Relaxed structures: Fm-3m LaS(100) on I4/mcm CuAl2(110)

8 cells of LaS(100) on 7 of CuAl2(110), with [01-1] along [1-10]; the film is strained by +2.1% and +1.1% in the plane and −0.4% along its normal. The learned potential PET-MAD placed the film on the substrate, for up to three pairs of terminations. DFT then relaxed up to 6 Å on each side of the interface, with the rest of the substrate held and the rest of the film rigid, and the same atoms of each slab alone.

The interface (84 Al, 42 Cu, 32 La and 32 S atoms), relaxed in r2SCAN+rVV10:
190
Lattice="0 8.4711 0 -16.7693 4.2355 0 0 0 35.84" pbc="T T F"
Al -0.008 0.748 6.649
Al -9.588 3.498 6.647
Al -4.796 3.498 6.647
Al -0.005 3.498 6.647
Al -11.986 4.984 6.649
Al -7.195 4.984 6.649
Al -2.404 4.984 6.649
Al -11.983 7.733 6.647
Al -7.192 7.733 6.647
Al -2.401 7.733 6.647
Al -14.382 9.219 6.649
Al -9.591 9.219 6.649
Al -4.8 9.219 6.649
Al -14.379 11.969 6.647
Al -7.191 2.121 7.898
Al -2.4 2.121 7.898
Al -14.378 6.357 7.898
Al -9.587 6.357 7.898
Al -4.796 6.357 7.898
Al -0.004 6.357 7.898
Al -11.982 10.592 7.898
Cu -15.575 4.241 8.783
Cu -13.18 4.24 8.786
Cu -10.784 4.241 8.783
Cu -8.389 4.24 8.786
Cu -5.992 4.241 8.783
Cu -3.598 4.24 8.786
Cu -1.201 4.241 8.783
Cu -15.576 8.476 8.786
Cu -13.179 8.476 8.783
Cu -10.784 8.476 8.786
Cu -8.388 8.477 8.783
Cu -5.993 8.476 8.786
Cu -3.597 8.476 8.783
Cu -1.202 8.476 8.786
Al -4.797 2.123 9.486
Al -0.005 2.123 9.486
Al -11.983 6.359 9.486
Al -7.192 6.359 9.486
Al -2.401 6.359 9.486
Al -14.379 10.594 9.486
Al -9.588 10.594 9.486
Al -2.399 0.781 10.882
Al -11.98 3.469 10.88
Al -7.189 3.469 10.88
Al -2.398 3.469 10.88
Al -14.377 5.017 10.882
Al -9.586 5.017 10.882
Al -4.794 5.017 10.882
Al -0.003 5.017 10.882
Al -14.376 7.705 10.88
Al -9.585 7.705 10.88
Al -4.793 7.705 10.88
Al -0.002 7.705 10.88
Al -11.981 9.252 10.882
Al -7.19 9.252 10.882
Al -4.791 2.118 12.206
Al 0 2.118 12.206
Al -11.978 6.353 12.206
Al -7.187 6.353 12.206
Al -2.396 6.353 12.206
Al -14.374 10.589 12.206
Al -9.582 10.589 12.206
Cu -15.576 4.229 12.986
Cu -13.172 4.229 12.987
Cu -10.782 4.229 12.979
Cu -8.382 4.234 12.999
Cu -5.989 4.236 12.981
Cu -3.597 4.239 13
Cu -1.197 4.242 12.979
Cu -15.577 8.48 12.988
Cu -13.172 8.478 12.986
Cu -10.783 8.479 12.979
Cu -8.382 8.474 12.997
Cu -5.99 8.472 12.979
Cu -3.597 8.47 12.997
Cu -1.198 8.465 12.979
Al -14.374 6.354 13.733
Al -7.187 2.119 13.798
Al -2.394 2.119 13.755
Al -9.585 6.354 13.754
Al -4.792 6.355 13.797
Al -0.002 6.354 13.818
Al -11.977 10.59 13.818
Al -0.008 0.74 15.104
Al -9.591 3.473 15.098
Al -4.8 3.485 15.111
Al -0.006 3.496 15.105
Al -11.973 4.974 15.104
Al -7.178 4.986 15.111
Al -2.388 4.997 15.099
Al -11.971 7.731 15.104
Al -7.177 7.721 15.109
Al -2.39 7.71 15.098
Al -14.372 9.235 15.087
Al -9.588 9.232 15.098
Al -4.801 9.222 15.109
Al -14.375 11.942 15.086
Al -2.398 2.117 16.438
Al -14.374 6.352 16.391
Al -9.581 6.352 16.434
Al -7.212 2.116 16.536
Al -4.765 6.353 16.533
Al -16.76 10.587 16.58
Al -11.986 10.588 16.581
Cu -15.553 4.218 17.212
Cu -13.197 4.22 17.215
Cu -10.767 4.228 17.243
Cu -8.397 4.223 17.208
Cu -3.581 4.246 17.209
Cu -1.211 4.24 17.244
Cu -15.55 8.484 17.214
Cu -13.195 8.486 17.214
Cu -10.765 8.474 17.246
Cu -8.396 8.482 17.207
Cu -3.583 8.459 17.207
Cu -1.213 8.465 17.247
Cu -5.989 4.234 17.263
Cu -5.989 8.47 17.266
Al 0 2.117 17.635
Al -11.979 6.351 17.633
Al -4.818 2.118 17.748
Al -7.162 6.351 17.74
Al -2.334 6.351 17.949
Al -14.372 10.587 17.986
Al -9.643 10.588 17.952
La -16.471 4.258 20.145
La -12.256 4.258 20.146
La -16.468 8.442 20.147
La -12.254 8.442 20.145
La -8.057 4.248 20.181
La -3.896 4.217 20.183
La -8.059 8.452 20.181
La -3.896 8.483 20.182
S -1.8 6.35 20.44
S -10.155 10.586 20.441
S -5.991 2.112 20.469
S -1.81 2.114 20.5
S -14.363 6.35 20.502
S -10.145 6.35 20.501
S -5.963 6.352 20.471
S -14.362 10.586 20.457
S -16.459 4.227 23.2
S -12.265 4.227 23.2
S -8.073 4.23 23.213
S -3.881 4.233 23.214
S -16.459 8.472 23.2
S -12.264 8.471 23.2
S -8.072 8.468 23.214
S -3.882 8.466 23.214
La -5.972 2.113 23.345
La -1.783 2.113 23.343
La -14.362 6.349 23.337
La -10.171 6.349 23.343
La -5.983 6.35 23.346
La -1.792 6.35 23.349
La -10.162 10.584 23.349
La -14.362 10.585 23.355
S -5.978 2.114 26.206
S -1.786 2.114 26.206
La -16.457 4.231 26.216
La -12.265 4.231 26.216
La -8.072 4.231 26.216
La -3.88 4.231 26.216
S -14.363 6.349 26.206
S -10.171 6.349 26.206
S -5.978 6.349 26.206
S -1.786 6.349 26.206
La -16.457 8.467 26.216
La -12.265 8.467 26.216
La -8.072 8.467 26.216
La -3.88 8.467 26.216
S -14.363 10.585 26.206
S -10.171 10.585 26.206
La -5.978 2.115 28.993
La -1.786 2.115 28.993
La -14.363 6.351 28.993
La -10.171 6.351 28.993
La -5.978 6.351 28.993
La -1.786 6.351 28.993
La -14.363 10.586 28.993
La -10.171 10.586 28.993
S -16.458 4.232 29.233
S -12.265 4.232 29.233
S -8.073 4.232 29.233
S -3.881 4.232 29.233
S -16.458 8.468 29.233
S -12.265 8.468 29.233
S -8.073 8.468 29.233
S -3.881 8.468 29.233

The strained slab of Fm-3m LaS(100) alone (32 La and 32 S atoms), relaxed in r2SCAN+rVV10:
64
Lattice="0 8.4711 0 -16.7693 4.2355 0 0 0 22.4" pbc="T T F"
S -5.973 2.111 6.717
S -1.781 2.111 6.717
S -14.358 6.346 6.717
S -10.165 6.346 6.717
S -5.973 6.347 6.717
S -1.781 6.346 6.717
S -14.358 10.582 6.717
S -10.165 10.582 6.717
La -16.454 4.229 6.964
La -12.261 4.229 6.964
La -8.069 4.229 6.964
La -3.877 4.229 6.964
La -16.454 8.464 6.964
La -12.261 8.464 6.964
La -8.069 8.464 6.964
La -3.877 8.464 6.964
La -5.972 2.11 9.732
La -1.78 2.11 9.732
La -14.357 6.345 9.732
La -10.165 6.345 9.732
La -5.972 6.345 9.732
La -1.78 6.345 9.732
La -14.357 10.581 9.732
La -10.165 10.581 9.732
S -16.453 4.228 9.757
S -12.26 4.228 9.757
S -8.068 4.228 9.757
S -3.876 4.228 9.757
S -16.453 8.463 9.757
S -12.26 8.463 9.757
S -8.068 8.463 9.757
S -3.876 8.463 9.757
S -5.973 2.108 12.648
S -1.78 2.108 12.648
S -14.357 6.344 12.648
S -10.165 6.344 12.648
S -5.973 6.344 12.648
S -1.78 6.344 12.648
S -14.357 10.579 12.648
S -10.165 10.579 12.648
La -16.452 4.226 12.658
La -12.259 4.226 12.658
La -8.067 4.226 12.658
La -3.875 4.226 12.658
La -16.452 8.461 12.658
La -12.259 8.461 12.658
La -8.067 8.461 12.658
La -3.875 8.461 12.658
La -5.973 2.11 15.435
La -1.78 2.11 15.435
La -14.357 6.345 15.435
La -10.165 6.345 15.435
La -5.973 6.345 15.435
La -1.78 6.345 15.435
La -14.357 10.581 15.435
La -10.165 10.581 15.435
S -16.452 4.227 15.675
S -12.26 4.227 15.675
S -8.067 4.227 15.675
S -3.875 4.227 15.675
S -16.452 8.462 15.675
S -12.26 8.462 15.675
S -8.067 8.462 15.675
S -3.875 8.462 15.675

The interface (84 Al, 42 Cu, 32 La and 32 S atoms), relaxed in r2SCAN+rVV10:
190
Lattice="0 8.4711 0 -16.7693 4.2355 0 0 0 35.84" pbc="T T F"
Al -4.795 2.121 6.561
Al -0.003 2.121 6.561
Al -11.981 6.357 6.561
Al -7.19 6.357 6.561
Al -2.399 6.357 6.561
Al -14.377 10.592 6.561
Al -9.586 10.592 6.561
Cu -15.572 4.237 7
Cu -13.175 4.236 6.996
Cu -10.781 4.238 7
Cu -8.384 4.236 6.996
Cu -5.989 4.237 7
Cu -3.593 4.236 6.996
Cu -1.198 4.237 7
Cu -15.571 8.471 6.996
Cu -13.176 8.473 7
Cu -10.78 8.471 6.996
Cu -8.385 8.473 7
Cu -5.988 8.471 6.996
Cu -3.594 8.473 7
Cu -1.197 8.471 6.996
Al -7.187 2.119 7.709
Al -2.396 2.119 7.709
Al -14.374 6.355 7.709
Al -9.583 6.355 7.709
Al -4.792 6.355 7.709
Al 0 6.355 7.709
Al -11.978 10.59 7.709
Al -0.001 0.754 9.102
Al -9.584 3.489 9.101
Al -4.793 3.489 9.101
Al -0.002 3.489 9.101
Al -11.979 4.99 9.102
Al -7.188 4.99 9.102
Al -2.397 4.99 9.102
Al -11.98 7.725 9.101
Al -7.188 7.725 9.101
Al -2.397 7.725 9.101
Al -14.375 9.226 9.102
Al -9.584 9.226 9.102
Al -4.792 9.226 9.102
Al -14.375 11.96 9.101
Al -7.186 2.118 10.435
Al -2.395 2.118 10.435
Al -14.373 6.354 10.435
Al -9.582 6.354 10.435
Al -4.791 6.354 10.435
Al 0 6.354 10.435
Al -11.978 10.589 10.435
Cu -15.572 4.236 11.187
Cu -13.176 4.236 11.187
Cu -10.78 4.236 11.187
Cu -8.385 4.236 11.187
Cu -5.989 4.236 11.187
Cu -3.593 4.236 11.187
Cu -1.198 4.236 11.187
Cu -15.572 8.471 11.187
Cu -13.176 8.471 11.187
Cu -10.78 8.471 11.187
Cu -8.385 8.471 11.187
Cu -5.989 8.471 11.187
Cu -3.593 8.471 11.187
Cu -1.198 8.471 11.187
Al -4.791 2.118 11.957
Al 0 2.118 11.957
Al -11.978 6.353 11.957
Al -7.187 6.353 11.957
Al -2.396 6.353 11.957
Al -14.374 10.589 11.957
Al -9.582 10.589 11.957
Al -2.39 0.76 13.302
Al -2.407 3.446 13.295
Al -11.983 3.459 13.293
Al -7.197 3.452 13.303
Al -14.37 5.006 13.289
Al -9.58 5.001 13.299
Al -4.801 4.992 13.31
Al -0.009 4.989 13.303
Al -14.377 7.688 13.286
Al -9.576 7.688 13.292
Al -4.783 7.688 13.301
Al -11.971 9.226 13.3
Al -7.173 9.227 13.309
Al -16.762 11.928 13.293
Al -4.819 2.086 14.703
Al -0.018 2.1 14.701
Al -11.966 6.338 14.698
Al -7.158 6.325 14.703
Al -2.377 6.323 14.688
Al -14.371 10.572 14.675
Al -9.596 10.563 14.687
Cu -15.562 4.227 15.378
Cu -13.183 4.239 15.383
Cu -10.79 4.221 15.411
Cu -8.404 4.218 15.377
Cu -3.606 4.198 15.368
Cu -1.214 4.212 15.424
Cu -15.568 8.439 15.372
Cu -10.763 8.441 15.417
Cu -8.371 8.442 15.369
Cu -3.572 8.442 15.377
Cu -13.178 8.451 15.374
Cu -1.187 8.46 15.424
Cu -6.009 4.21 15.456
Cu -5.967 8.444 15.464
Al -16.743 10.553 16.332
Al -11.999 10.558 16.329
Al -7.221 2.083 16.393
Al -2.4 2.095 16.435
Al -14.372 6.348 16.439
Al -9.577 6.329 16.431
Al -4.76 6.306 16.396
Al -9.649 3.399 17.487
Al -4.817 3.432 17.485
Al -16.712 4.902 17.532
Al -12.014 4.903 17.53
Al -2.329 7.63 17.491
Al -7.171 7.68 17.485
Al -16.759 7.763 17.473
Al -11.984 7.769 17.471
Al -14.368 11.895 17.476
Al -7.296 4.855 17.568
Al -2.467 4.85 17.584
Al -14.374 9.13 17.569
Al -9.522 9.099 17.582
Al -4.674 9.091 17.571
La -16.476 10.824 19.884
La -12.195 10.822 19.867
La -7.978 2.363 20.076
La -3.916 6.598 20.108
La -3.784 2.339 20.268
La -16.393 6.552 20.346
La -8.106 6.572 20.289
La -12.263 6.551 20.35
S -14.331 4.419 20.644
S -1.744 4.492 20.646
S -14.33 8.741 20.629
S -10.144 8.731 20.644
S -10.142 4.448 20.654
S -5.934 4.48 20.658
S -5.96 8.722 20.663
S -1.752 8.685 20.656
S -8.033 2.34 23.296
S -3.839 2.34 23.328
S -8.049 6.573 23.333
S -3.858 6.574 23.298
S -16.429 10.807 23.303
S -12.231 10.806 23.306
S -16.421 6.574 23.351
S -12.236 6.573 23.352
La -14.328 4.428 23.471
La -10.141 4.435 23.476
La -5.945 4.455 23.476
La -1.75 4.472 23.474
La -14.33 8.715 23.468
La -10.14 8.709 23.474
La -5.946 8.693 23.478
La -1.748 8.673 23.477
S -14.331 4.455 26.344
S -10.139 4.455 26.344
S -5.946 4.455 26.344
S -1.754 4.455 26.344
S -14.331 8.69 26.344
S -10.139 8.69 26.344
S -5.946 8.69 26.344
S -1.754 8.69 26.344
La -8.041 2.337 26.354
La -3.848 2.337 26.354
La -16.425 6.572 26.354
La -12.233 6.572 26.354
La -8.041 6.572 26.354
La -3.848 6.572 26.354
La -16.425 10.808 26.354
La -12.233 10.808 26.354
La -14.331 4.456 29.131
La -10.139 4.456 29.131
La -5.946 4.456 29.131
La -1.754 4.456 29.131
La -14.331 8.692 29.131
La -10.139 8.692 29.131
La -5.946 8.692 29.131
La -1.754 8.692 29.131
S -8.041 2.338 29.371
S -3.849 2.338 29.371
S -16.426 6.573 29.371
S -12.233 6.573 29.371
S -8.041 6.573 29.371
S -3.849 6.573 29.371
S -16.426 10.809 29.371
S -12.233 10.809 29.371
